Relaxed point defects in BiSbO4 (P2/c)

Each is one defect in a periodic cell, named by the atoms that it adds and removes. Nearby atoms may have rearranged, and its site needn't be the most stable one. Unless it was free, the lattice is the bulk crystal's, which may come from another functional.

One O vacancy (Bi12O47Sb12, charge +2), loosely relaxed in r2SCAN:
71
Lattice="5.7484 -5.6665 -5.715 5.7484 5.6665 -5.715 4.3608 0 10.6734" pbc="T T T"
O 10.166 0.502 -8.464
Sb 11.136 -0.92 -7.327
Bi 8.523 1.724 -7.239
O 7.234 -2.254 -6.458
O 7.04 3.388 -6.368
O 12.094 0.488 -6.19
O 6.935 0.383 -5.949
O 9.936 -0.541 -5.684
O 9.728 2.283 -5.309
Sb 10.91 0.922 -4.581
Sb 5.656 1.026 -4.589
Bi 8.333 -1.736 -4.478
Sb 5.629 -4.738 -4.36
Bi 8.227 3.899 -4.426
O 6.883 -3.416 -3.686
O 7.01 2.081 -3.748
O 11.915 -0.428 -3.406
O 6.587 5.167 -3.226
O 9.667 0.477 -3.015
O 5.15 0.135 -2.928
O 9.444 -2.254 -2.563
O 9.394 3.409 -2.486
O 4.133 3.425 -2.288
O 4.025 -2.189 -2.187
Sb 10.672 -0.909 -1.863
Bi 8.053 -3.977 -1.746
Bi 8.044 1.73 -1.637
Bi 2.7 1.731 -1.51
Sb 5.285 -1.009 -1.351
O 11.944 -2.227 -1.197
O 6.797 -2.114 -1.089
O 6.687 3.446 -0.967
O 11.67 0.476 -0.703
O 14.759 -0.458 -0.545
O 6.294 0.463 -0.368
O 9.449 -0.449 -0.293
O 1.08 0.541 -0.276
O 4.047 -0.41 0.046
O 9.184 -3.416 0.189
O 9.172 2.262 0.233
O 3.78 2.258 0.491
Bi 13.074 -1.657 0.731
Sb 10.457 0.938 0.862
Bi 7.864 -1.718 1.029
Bi 7.814 4.033 1.012
Sb 5.11 0.969 1.194
O 11.698 -3.402 1.547
O 11.746 2.256 1.507
O 6.462 -3.428 1.759
O 6.372 2.302 1.781
O 11.471 -0.458 2.003
O 6.123 -0.447 2.294
O 9.209 -5.221 2.401
O 9.252 0.455 2.423
O 3.906 0.475 2.732
O 9.002 -2.288 2.914
O 8.919 3.445 2.935
Sb 10.258 -0.961 3.533
Sb 10.216 4.755 3.582
Bi 7.564 -4 3.713
Bi 7.509 1.738 3.669
Sb 4.927 -0.927 3.866
O 6.223 -2.236 4.504
O 5.925 0.474 5.01
O 9.036 -0.449 5.077
O 3.711 -0.464 5.429
O 8.706 -3.418 5.672
O 8.628 2.234 5.689
Bi 7.35 -1.717 6.398
Sb 4.704 0.928 6.578
O 5.715 -0.455 7.74

One O vacancy (Bi12O47Sb12, charge +1, atomic moments summing to 0.8 μB), loosely relaxed in r2SCAN:
71
Lattice="5.7484 -5.6665 -5.715 5.7484 5.6665 -5.715 4.3608 0 10.6734" pbc="T T T"
O 10.16 0.488 -8.471
Sb 11.137 -0.919 -7.331
Bi 8.502 1.713 -7.251
O 7.233 -2.256 -6.467
O 7.05 3.396 -6.372
O 12.101 0.477 -6.184
O 6.909 0.386 -5.985
O 9.937 -0.546 -5.692
O 9.715 2.268 -5.31
Sb 10.906 0.921 -4.587
Sb 5.647 1.036 -4.572
Bi 8.306 -1.723 -4.489
Sb 5.631 -4.74 -4.355
Bi 8.248 3.908 -4.423
O 6.875 -3.41 -3.677
O 7.018 2.146 -3.745
O 11.913 -0.429 -3.411
O 6.596 5.175 -3.218
O 9.664 0.474 -3.024
O 4.999 0.206 -2.902
O 9.427 -2.247 -2.562
O 9.409 3.417 -2.482
O 4.141 3.42 -2.293
O 4.002 -2.25 -2.197
Sb 10.667 -0.911 -1.872
Bi 8.058 -3.972 -1.728
Bi 8.021 1.725 -1.654
Bi 2.73 1.72 -1.5
Sb 5.299 -1.032 -1.374
O 11.938 -2.225 -1.201
O 6.791 -2.2 -1
O 6.686 3.444 -0.969
O 11.658 0.483 -0.719
O 14.757 -0.449 -0.55
O 9.442 -0.455 -0.308
O 1.086 0.539 -0.263
O 6.354 0.461 -0.318
O 4.088 -0.415 0.079
O 9.197 -3.421 0.194
O 9.163 2.264 0.22
O 3.785 2.262 0.503
Bi 13.075 -1.669 0.715
Sb 10.446 0.936 0.848
Bi 7.852 -1.701 1.022
Bi 7.816 4.022 1.014
Sb 5.134 0.969 1.196
O 11.724 -3.411 1.545
O 11.731 2.249 1.498
O 6.452 -3.429 1.769
O 6.367 2.33 1.8
O 11.447 -0.471 1.983
O 6.156 -0.436 2.327
O 9.216 -5.221 2.406
O 9.228 0.447 2.388
O 3.938 0.487 2.749
O 9.019 -2.32 2.896
O 8.931 3.446 2.926
Sb 10.24 -0.963 3.528
Sb 10.221 4.756 3.587
Bi 7.565 -3.984 3.711
Bi 7.526 1.715 3.674
Sb 4.944 -0.924 3.875
O 6.232 -2.239 4.516
O 8.977 -0.445 5.009
O 5.937 0.476 5.024
O 3.728 -0.471 5.442
O 8.645 2.293 5.627
O 8.713 -3.415 5.674
Bi 7.38 -1.705 6.416
Sb 4.716 0.928 6.587
O 5.723 -0.453 7.751

One Bi vacancy (Bi11O48Sb12, charge -3), loosely relaxed in r2SCAN:
71
Lattice="5.7484 -5.6665 -5.715 5.7484 5.6665 -5.715 4.3608 0 10.6734" pbc="T T T"
O 10.1 0.443 -8.499
Sb 11.141 -0.89 -7.299
Bi 8.499 1.651 -7.14
O 7.095 -2.161 -6.357
O 7.171 3.469 -6.438
O 12.177 0.476 -6.197
O 6.691 0.635 -6.036
O 9.875 -0.383 -5.817
O 9.608 2.245 -5.222
Sb 10.898 0.882 -4.64
Bi 8.273 3.989 -4.476
Sb 5.563 -4.78 -4.342
Sb 5.648 0.882 -4.312
O 6.714 -3.43 -3.705
O 6.939 2.244 -3.728
O 11.899 -0.523 -3.509
O 6.547 5.126 -3.222
O 6.67 -0.383 -3.135
O 9.856 0.634 -2.915
O 4.369 0.475 -2.755
O 9.449 -2.158 -2.594
O 9.375 3.471 -2.513
O 4.12 -2.242 -2.263
O 4.14 3.444 -2.251
Bi 8.063 -3.702 -2.033
Sb 10.697 -0.925 -1.905
Bi 8.048 1.651 -1.811
Sb 5.404 -0.892 -1.652
O 12.018 -2.225 -1.246
Bi 2.739 1.965 -1.203
O 6.658 -2.226 -0.989
O 6.676 3.424 -0.973
O 11.702 0.433 -0.695
O 14.728 -0.509 -0.561
O 6.45 0.439 -0.452
O 9.492 -0.51 -0.289
O 1.073 0.471 -0.195
O 4.256 -0.544 -0.01
O 9.171 -3.457 0.199
O 9.195 2.193 0.177
O 4.089 2.234 0.467
Bi 13.079 -1.775 0.765
Sb 10.455 0.877 0.861
Bi 7.813 3.919 0.939
Bi 7.827 -1.776 0.955
Sb 5.239 0.885 1.107
O 11.738 -3.455 1.524
O 11.714 2.193 1.545
O 6.422 -3.446 1.726
O 6.567 2.166 1.777
O 11.423 -0.505 2.016
O 6.184 -0.508 2.287
O 9.207 0.432 2.414
O 9.247 -5.164 2.466
O 3.979 0.47 2.673
O 8.975 3.428 2.931
O 8.89 -2.222 2.967
Sb 10.212 -0.922 3.628
Sb 10.232 4.762 3.589
Bi 7.532 -3.951 3.707
Bi 7.629 1.714 3.731
Sb 4.929 -0.905 3.85
O 6.185 -2.24 4.508
O 5.911 0.505 4.969
O 9.007 -0.523 5.231
O 3.766 -0.523 5.464
O 8.596 -3.499 5.662
O 8.739 2.223 5.712
Bi 7.346 -1.747 6.498
Sb 4.707 0.923 6.577
O 5.648 -0.52 7.692

One Sb vacancy (Bi12O48Sb11, charge -5), relaxed in r2SCAN:
71
Lattice="5.7484 -5.6665 -5.715 5.7484 5.6665 -5.715 4.3608 0 10.6734" pbc="T T T"
O 9.983 0.255 -8.3
Sb 11.184 -0.928 -7.285
Bi 8.625 1.696 -7.212
O 7.192 -2.175 -6.453
O 6.953 3.327 -6.374
O 12.185 0.46 -6.096
O 6.862 0.489 -5.919
O 10.049 -0.573 -5.648
O 9.674 2.166 -5.263
Sb 10.95 0.9 -4.562
Bi 7.978 4.23 -4.564
Bi 8.29 -1.731 -4.386
Sb 5.634 0.947 -4.351
O 7.133 -3.346 -3.779
O 6.88 2.296 -3.712
O 11.923 -0.515 -3.411
O 6.623 -0.421 -3.184
O 9.786 0.547 -2.928
O 6.831 5.214 -2.87
O 4.406 0.491 -2.783
O 9.336 3.497 -2.609
O 9.505 -2.205 -2.509
O 4.07 -2.171 -2.25
O 4.311 3.329 -2.331
Bi 7.862 -4.107 -1.995
Sb 10.732 -0.907 -1.818
Bi 8.072 1.802 -1.798
Sb 5.384 -0.886 -1.619
Bi 2.643 1.697 -1.491
O 12.04 -2.171 -1.137
O 6.62 -2.232 -0.994
O 14.55 -0.452 -0.87
O 6.653 3.352 -0.855
O 11.683 0.504 -0.671
O 6.392 0.507 -0.501
O 1.286 0.254 -0.407
O 9.492 -0.487 -0.253
O 4.203 -0.48 -0.027
O 9.176 -3.453 0.167
O 9.168 2.227 0.181
O 3.94 2.234 0.435
Bi 13.398 -1.436 0.817
Sb 10.432 0.922 0.889
Bi 7.813 -1.907 0.983
Bi 7.813 4.003 0.984
Sb 5.196 0.922 1.081
O 11.707 -3.506 1.518
O 11.692 2.231 1.534
O 6.456 -3.455 1.804
O 6.464 2.225 1.788
O 11.426 -0.481 1.997
O 6.139 -0.487 2.223
O 9.19 -5.207 2.349
O 9.236 0.509 2.47
O 3.945 0.503 2.639
O 8.971 3.354 2.825
O 9.003 -2.228 2.963
Sb 10.192 4.738 3.539
Sb 10.243 -0.886 3.588
Sb 4.898 -0.907 3.786
Bi 7.558 1.802 3.769
Bi 7.769 -4.105 3.965
O 6.121 -2.208 4.479
O 5.841 0.547 4.895
O 9.007 -0.42 5.156
O 3.705 -0.514 5.378
O 8.499 -3.341 5.748
O 8.751 2.297 5.681
Bi 7.337 -1.73 6.356
Sb 4.679 0.898 6.532
O 5.578 -0.575 7.618

One Sb vacancy (Bi12O48Sb11, charge -4, atomic moments summing to 0.9 μB), loosely relaxed in r2SCAN:
71
Lattice="5.7484 -5.6665 -5.715 5.7484 5.6665 -5.715 4.3608 0 10.6734" pbc="T T T"
O 9.972 0.278 -8.27
Sb 11.175 -0.929 -7.287
Bi 8.617 1.708 -7.19
O 7.204 -2.167 -6.444
O 6.988 3.334 -6.384
O 12.164 0.466 -6.1
O 6.85 0.493 -5.934
O 10.045 -0.584 -5.617
O 9.685 2.177 -5.259
Sb 10.95 0.901 -4.548
Bi 7.977 4.234 -4.535
Bi 8.294 -1.752 -4.392
Sb 5.633 0.951 -4.351
O 7.133 -3.352 -3.775
O 6.885 2.293 -3.712
O 11.927 -0.512 -3.405
O 6.621 -0.429 -3.198
O 9.783 0.546 -2.922
O 6.812 5.223 -2.872
O 4.414 0.496 -2.769
O 9.343 3.495 -2.614
O 9.493 -2.203 -2.517
O 4.056 -2.165 -2.26
O 4.277 3.337 -2.321
Bi 7.85 -4.107 -1.978
Sb 10.731 -0.908 -1.818
Bi 8.064 1.803 -1.796
Sb 5.386 -0.892 -1.618
Bi 2.655 1.714 -1.509
O 12.036 -2.171 -1.13
O 6.624 -2.237 -0.992
O 14.57 -0.436 -0.868
O 6.643 3.353 -0.853
O 11.683 0.51 -0.68
O 6.393 0.5 -0.501
O 1.301 0.275 -0.437
O 9.497 -0.495 -0.248
O 4.207 -0.49 -0.022
O 9.155 -3.463 0.145
O 9.18 2.226 0.182
O 3.92 2.222 0.419
Bi 13.4 -1.429 0.79
Sb 10.439 0.917 0.89
Bi 7.812 -1.891 0.981
Bi 7.813 3.987 0.983
Sb 5.191 0.918 1.079
O 11.698 -3.494 1.514
O 11.713 2.218 1.551
O 6.476 -3.467 1.829
O 6.453 2.224 1.788
O 11.421 -0.492 1.993
O 6.134 -0.496 2.218
O 9.218 -5.197 2.356
O 9.236 0.502 2.47
O 3.946 0.508 2.645
O 8.983 3.358 2.825
O 8.995 -2.233 2.96
Sb 10.203 4.738 3.543
Sb 10.238 -0.892 3.588
Sb 4.898 -0.906 3.786
Bi 7.566 1.805 3.767
Bi 7.779 -4.104 3.939
O 6.137 -2.203 4.488
O 5.847 0.547 4.889
O 9.003 -0.429 5.171
O 3.702 -0.509 5.374
O 8.492 -3.346 5.739
O 8.747 2.296 5.681
Bi 7.326 -1.752 6.367
Sb 4.68 0.905 6.514
O 5.579 -0.587 7.582

One interstitial O atom (Bi12O49Sb12, charge -2), loosely relaxed in r2SCAN:
73
Lattice="5.7484 -5.6665 -5.715 5.7484 5.6665 -5.715 4.3608 0 10.6734" pbc="T T T"
O 10.051 0.393 -8.62
Sb 11.069 -0.922 -7.231
Bi 8.578 1.681 -7.16
O 7.2 -2.218 -6.403
O 11.928 0.724 -6.426
O 7.101 3.47 -6.37
O 9.446 -0.135 -6.2
O 6.781 0.553 -6.001
O 9.642 2.247 -5.186
O 11.124 -1.181 -5.047
Sb 10.912 0.822 -4.661
Bi 8.535 -1.672 -4.553
Bi 8.245 3.949 -4.45
Sb 5.66 0.897 -4.357
Sb 5.611 -4.756 -4.333
O 6.926 -3.442 -3.721
O 6.944 2.212 -3.723
O 6.676 -0.479 -3.254
O 6.556 5.176 -3.192
O 9.751 0.365 -3.077
O 12.191 -0.289 -3.034
O 4.458 0.476 -2.765
O 9.516 -2.263 -2.512
O 9.453 3.397 -2.531
O 4.252 -2.254 -2.311
O 4.162 3.344 -2.223
Bi 8.017 -3.929 -1.813
Sb 10.767 -0.935 -1.807
Sb 5.471 -0.908 -1.656
Bi 8.081 1.732 -1.747
Bi 2.711 1.658 -1.499
O 11.979 -2.288 -1.1
O 6.852 3.489 -1.129
O 6.806 -2.157 -1.006
O 14.71 -0.469 -0.573
O 11.679 0.481 -0.605
O 6.392 0.521 -0.494
O 9.495 -0.514 -0.269
O 1.052 0.497 -0.224
O 4.242 -0.548 -0.051
O 9.174 -3.463 0.218
O 9.118 2.194 0.227
O 3.874 2.125 0.455
Bi 13.144 -1.676 0.814
Sb 10.424 0.924 0.905
Bi 7.872 -1.772 1.013
Bi 7.607 3.932 1.007
Sb 5.182 0.84 1.112
O 11.717 -3.456 1.537
O 11.666 2.259 1.535
O 6.476 -3.52 1.694
O 6.456 2.15 1.8
O 11.435 -0.48 2.032
O 6.151 -0.534 2.27
O 9.236 -5.193 2.449
O 9.209 0.438 2.454
O 3.953 0.435 2.681
O 9.018 -2.27 2.935
O 8.928 3.406 2.952
Sb 10.245 -0.937 3.609
Sb 10.19 4.737 3.595
Bi 7.513 -4.068 3.683
Bi 7.615 1.722 3.777
Sb 4.93 -0.93 3.868
O 6.205 -2.246 4.499
O 5.916 0.47 5.001
O 9.02 -0.514 5.196
O 3.711 -0.498 5.441
O 8.714 -3.437 5.659
O 8.731 2.221 5.714
Bi 7.367 -1.798 6.447
Sb 4.697 0.886 6.584
O 5.694 -0.482 7.752

One interstitial Bi atom (Bi13O48Sb12, charge +3), relaxed in r2SCAN:
73
Lattice="5.7484 -5.6665 -5.715 5.7484 5.6665 -5.715 4.3608 0 10.6734" pbc="T T T"
O 10.11 0.535 -8.616
O 9.84 -2.115 -7.979
Sb 11.139 -0.756 -7.437
Bi 8.497 1.727 -7.202
O 6.992 -2.222 -6.446
O 7.177 3.457 -6.402
O 12.119 0.604 -6.256
O 9.904 -0.328 -5.82
O 6.858 0.407 -5.826
O 9.611 2.3 -5.251
Bi 10.961 -2.221 -4.606
Bi 7.879 -1.557 -4.57
Sb 10.926 1.062 -4.616
Sb 5.624 -4.667 -4.431
Bi 8.207 3.91 -4.425
Sb 5.56 0.986 -4.344
O 6.87 -3.344 -3.731
O 6.872 2.223 -3.629
O 11.959 -0.285 -3.385
O 6.52 -0.499 -3.279
O 6.638 5.327 -3.224
O 9.717 0.607 -2.99
O 4.391 0.455 -2.767
O 9.568 -2.134 -2.644
O 4.152 -2.339 -2.375
O 9.349 3.379 -2.442
Bi 8.05 -3.948 -1.83
Sb 10.704 -0.748 -1.802
Sb 5.378 -1.035 -1.681
Bi 8.045 1.722 -1.688
Bi 2.769 1.749 -1.617
O 12.003 -2.118 -1.276
O 6.747 -2.283 -1.085
O 6.53 3.519 -0.896
O 14.792 -0.406 -0.617
O 11.741 0.536 -0.621
O 6.349 0.289 -0.516
O 9.459 -0.326 -0.302
O 1.146 0.565 -0.249
O 4.14 -0.758 -0.108
O 9.252 -3.429 0.097
O 9.247 2.339 0.209
O 3.935 1.861 0.473
Bi 13.105 -1.543 0.709
Bi 7.891 -1.753 0.9
Sb 10.483 1.003 0.907
Sb 5.163 0.423 1.087
Bi 8.252 4.124 1.052
O 11.781 -3.33 1.448
O 11.725 2.329 1.574
O 6.524 -3.385 1.711
O 6.432 1.805 1.723
O 11.425 -0.41 2.042
O 9.247 -5.264 2.283
O 6.166 -0.803 2.256
O 9.215 0.564 2.439
O 3.988 0.29 2.696
O 8.929 -2.208 2.873
O 9.128 3.448 2.915
Sb 10.141 -0.855 3.552
Sb 10.336 4.819 3.594
Bi 7.61 -3.949 3.669
Bi 7.604 1.74 3.806
Sb 4.971 -1.04 3.856
O 6.202 -2.341 4.55
O 5.968 0.45 4.938
O 8.898 -0.321 5.083
O 3.835 -0.49 5.458
O 8.748 -3.336 5.575
O 8.708 2.343 5.691
Bi 7.36 -1.709 6.424
Sb 4.808 0.993 6.523
O 5.821 -0.322 7.771

One interstitial Sb atom (Bi12O48Sb13, charge +5), loosely relaxed in r2SCAN:
73
Lattice="5.7484 -5.6665 -5.715 5.7484 5.6665 -5.715 4.3608 0 10.6734" pbc="T T T"
O 10.026 0.452 -8.62
Sb 11.035 -0.82 -7.431
Bi 8.439 1.782 -7.214
O 6.933 -2.277 -6.453
O 11.853 0.692 -6.37
O 7.182 3.448 -6.38
O 6.867 0.379 -5.804
O 9.946 -0.628 -5.531
O 9.521 2.205 -5.177
Sb 10.923 -2.141 -4.607
Bi 7.764 -1.67 -4.56
Sb 10.924 1.073 -4.608
Sb 5.569 -4.729 -4.402
Bi 8.194 3.941 -4.394
Sb 5.581 0.995 -4.321
O 6.801 -3.43 -3.651
O 11.902 -0.626 -3.688
O 6.851 2.263 -3.568
O 6.55 -0.454 -3.216
O 6.602 5.254 -3.132
O 9.802 -2.082 -2.94
O 4.375 0.454 -2.773
O 9.995 0.689 -2.847
O 9.314 3.431 -2.412
O 4.143 -2.307 -2.323
O 4.055 3.478 -2.246
Bi 7.906 -4.061 -1.754
Sb 10.818 -0.82 -1.786
Bi 8.191 1.609 -1.753
Sb 5.376 -0.988 -1.642
Bi 2.717 1.681 -1.626
O 12.051 -2.188 -1.261
O 6.785 -2.238 -1.095
O 14.765 -0.438 -0.608
O 11.825 0.453 -0.598
O 6.299 3.583 -0.561
O 6.379 0.351 -0.47
O 9.509 -0.422 -0.361
O 1.139 0.515 -0.174
O 4.143 -0.662 -0.067
O 9.246 -3.409 0.065
O 9.299 2.233 0.146
O 4.03 2.093 0.482
Bi 13.105 -1.581 0.728
Bi 7.906 -1.729 0.887
Sb 10.532 0.936 0.9
Sb 5.177 0.539 1.106
Bi 8.336 3.992 1.054
O 11.754 -3.348 1.493
O 11.712 2.324 1.56
O 6.579 -3.462 1.676
O 6.322 2.093 1.73
O 11.452 -0.429 2.074
O 9.232 -5.291 2.301
O 6.213 -0.662 2.279
O 9.21 0.511 2.38
O 3.973 0.35 2.68
O 8.918 -2.218 2.874
O 9.165 3.389 2.949
Sb 10.135 -0.862 3.556
Sb 10.325 4.804 3.614
Bi 7.662 -3.884 3.71
Bi 7.636 1.68 3.836
Sb 4.978 -0.989 3.851
O 6.209 -2.308 4.533
O 5.975 0.456 4.982
O 8.896 -0.315 5.081
O 3.808 -0.462 5.432
O 8.748 -3.343 5.611
O 8.705 2.318 5.677
Bi 7.356 -1.67 6.443
Sb 4.771 0.994 6.533
O 5.819 -0.314 7.805

One interstitial Sb atom (Bi12O48Sb13, charge +3), loosely relaxed in r2SCAN:
73
Lattice="5.7484 -5.6665 -5.715 5.7484 5.6665 -5.715 4.3608 0 10.6734" pbc="T T T"
O 10.105 0.538 -8.611
O 9.818 -2.122 -8.004
Sb 11.099 -0.763 -7.416
Bi 8.496 1.713 -7.177
O 7.02 -2.221 -6.426
O 7.167 3.446 -6.381
O 12.129 0.553 -6.217
O 9.846 -0.291 -5.867
O 6.859 0.407 -5.81
O 9.614 2.291 -5.226
Sb 10.972 -2.276 -4.674
Sb 10.927 1.027 -4.608
Bi 7.923 -1.546 -4.541
Sb 5.63 -4.672 -4.412
Bi 8.202 3.895 -4.405
Sb 5.561 0.974 -4.328
O 6.898 -3.361 -3.726
O 6.859 2.222 -3.601
O 12.001 -0.241 -3.326
O 6.54 -0.497 -3.247
O 6.627 5.296 -3.185
O 9.689 0.539 -3.01
O 4.398 0.449 -2.751
O 9.564 -2.21 -2.628
O 4.154 -2.341 -2.353
O 9.343 3.369 -2.415
Bi 8.06 -3.95 -1.818
Sb 10.708 -0.807 -1.826
Sb 5.385 -1.041 -1.664
Bi 8.084 1.662 -1.681
Bi 2.752 1.755 -1.623
O 12.006 -2.157 -1.262
O 6.74 -2.303 -1.065
O 6.375 3.447 -0.798
O 14.795 -0.414 -0.599
O 11.727 0.504 -0.623
O 6.377 0.268 -0.48
O 9.451 -0.348 -0.327
O 1.149 0.555 -0.227
O 4.139 -0.736 -0.094
O 9.246 -3.442 0.124
O 9.215 2.307 0.232
O 4.031 1.93 0.463
Bi 13.097 -1.537 0.707
Bi 7.899 -1.767 0.921
Sb 10.479 0.98 0.907
Sb 5.178 0.42 1.103
Bi 8.226 4.124 1.086
O 11.773 -3.341 1.467
O 11.718 2.31 1.575
O 6.482 -3.363 1.732
O 6.358 1.909 1.703
O 11.428 -0.424 2.051
O 9.238 -5.281 2.299
O 6.216 -0.732 2.31
O 9.215 0.539 2.441
O 3.976 0.269 2.681
O 8.947 -2.228 2.884
O 9.115 3.441 2.934
Sb 10.149 -0.87 3.568
Sb 10.333 4.809 3.613
Bi 7.586 -3.969 3.673
Bi 7.603 1.724 3.826
Sb 4.969 -1.041 3.874
O 6.193 -2.349 4.56
O 5.957 0.451 4.954
O 8.903 -0.339 5.098
O 3.834 -0.507 5.476
O 8.75 -3.348 5.59
O 8.692 2.316 5.69
Bi 7.363 -1.737 6.439
Sb 4.801 0.977 6.542
O 5.821 -0.325 7.794

One interstitial Sb atom (Bi12O48Sb13, charge +4, atomic moments summing to 0.9 μB), loosely relaxed in r2SCAN:
73
Lattice="5.7484 -5.6665 -5.715 5.7484 5.6665 -5.715 4.3608 0 10.6734" pbc="T T T"
O 9.983 0.431 -8.643
Sb 11.011 -0.838 -7.437
Bi 8.442 1.787 -7.197
O 6.941 -2.279 -6.447
O 11.87 0.687 -6.447
O 7.178 3.464 -6.393
O 6.876 0.388 -5.806
O 9.91 -0.721 -5.632
O 9.501 2.343 -5.211
Sb 10.923 -2.122 -4.609
Bi 7.778 -1.683 -4.555
Sb 10.923 1.184 -4.607
Sb 5.544 -4.743 -4.407
Bi 8.177 3.979 -4.408
Sb 5.591 0.994 -4.319
O 6.776 -3.442 -3.657
O 11.934 -0.723 -3.585
O 6.875 2.255 -3.589
O 6.545 -0.456 -3.213
O 6.554 5.238 -3.169
O 9.789 -2.087 -2.942
O 4.373 0.46 -2.776
O 9.965 0.678 -2.773
O 9.329 3.431 -2.427
O 4.145 -2.303 -2.324
O 4.093 3.414 -2.306
Bi 7.884 -4.045 -1.762
Sb 10.835 -0.842 -1.782
Bi 8.213 1.621 -1.743
Sb 5.374 -0.981 -1.642
Bi 2.733 1.68 -1.628
O 12.009 -2.256 -1.2
O 6.77 -2.235 -1.077
O 14.747 -0.451 -0.626
O 11.865 0.43 -0.58
O 6.31 3.587 -0.56
O 6.383 0.336 -0.462
O 9.554 -0.439 -0.326
O 1.107 0.523 -0.189
O 4.123 -0.622 -0.088
O 9.227 -3.416 0.086
O 9.327 2.219 0.153
O 4.023 2.083 0.479
Bi 13.106 -1.585 0.726
Bi 7.925 -1.69 0.907
Sb 10.56 0.92 0.904
Sb 5.175 0.552 1.106
Bi 8.326 3.978 1.051
O 11.748 -3.359 1.506
O 11.73 2.318 1.564
O 6.6 -3.326 1.712
O 6.328 2.083 1.732
O 11.471 -0.446 2.088
O 9.223 -5.284 2.299
O 6.232 -0.617 2.303
O 9.241 0.515 2.394
O 3.964 0.33 2.671
O 8.925 -2.204 2.889
O 9.162 3.386 2.944
Sb 10.151 -0.857 3.57
Sb 10.312 4.81 3.6
Bi 7.659 -3.881 3.695
Bi 7.619 1.681 3.838
Sb 4.98 -0.983 3.852
O 6.209 -2.307 4.531
O 5.977 0.463 4.982
O 8.915 -0.329 5.099
O 3.819 -0.467 5.432
O 8.734 -3.346 5.607
O 8.714 2.305 5.664
Bi 7.358 -1.676 6.442
Sb 4.763 0.993 6.531
O 5.805 -0.322 7.792

O in place of one Bi atom (Bi11O49Sb12, charge -1), loosely relaxed in r2SCAN:
72
Lattice="5.7484 -5.6665 -5.715 5.7484 5.6665 -5.715 4.3608 0 10.6734" pbc="T T T"
O 10.109 0.449 -8.549
Sb 11.167 -0.837 -7.301
Bi 8.518 1.633 -7.106
O 7.186 3.429 -6.45
O 6.958 -2.321 -6.233
O 12.198 0.493 -6.167
O 6.734 0.561 -5.973
O 9.874 -0.338 -5.834
O 9.638 2.28 -5.213
O 6.909 -2.144 -4.737
Sb 10.914 0.897 -4.625
Bi 8.293 3.998 -4.495
Sb 5.523 -4.86 -4.442
Sb 5.652 0.935 -4.285
O 6.983 -3.415 -4.098
O 6.941 2.297 -3.724
O 11.924 -0.498 -3.484
O 6.638 5.323 -3.213
O 6.672 -0.304 -3.078
O 9.859 0.639 -2.91
O 4.389 0.524 -2.681
O 9.474 -2.149 -2.565
O 9.397 3.488 -2.533
O 4.206 -2.246 -2.283
O 4.149 3.47 -2.234
Bi 8.23 -3.721 -1.892
Sb 10.724 -0.897 -1.889
Bi 8.087 1.684 -1.809
Sb 5.441 -0.89 -1.61
Bi 2.976 1.774 -1.293
O 12.007 -2.23 -1.221
O 6.7 -2.237 -0.993
O 6.692 3.465 -1.011
O 11.735 0.427 -0.654
O 14.711 -0.57 -0.599
O 6.509 0.393 -0.387
O 9.518 -0.511 -0.264
O 1.066 0.42 -0.249
O 4.226 -0.469 -0.034
O 9.201 -3.466 0.119
O 9.236 2.213 0.164
O 4.177 2.243 0.413
Bi 13.039 -1.763 0.8
Sb 10.459 0.881 0.879
Bi 7.826 3.941 0.927
Bi 7.801 -1.716 0.961
Sb 5.289 0.898 1.14
O 11.714 -3.444 1.568
O 11.744 2.158 1.569
O 6.45 -3.432 1.735
O 6.592 2.189 1.795
O 11.403 -0.539 2.135
O 6.193 -0.531 2.284
O 9.253 -5.185 2.424
O 9.181 0.466 2.415
O 4.048 0.526 2.725
O 8.99 3.405 2.899
O 8.913 -2.222 2.964
Sb 10.247 4.722 3.547
Bi 7.53 -3.972 3.676
Sb 10.108 -0.854 3.65
Bi 7.616 1.758 3.762
Sb 4.959 -0.917 3.865
O 6.211 -2.26 4.51
O 5.952 0.481 4.998
O 8.966 -0.468 5.262
O 3.765 -0.502 5.439
O 8.682 -3.477 5.631
O 8.729 2.251 5.758
Bi 7.333 -1.781 6.511
Sb 4.733 0.905 6.576
O 5.685 -0.534 7.683
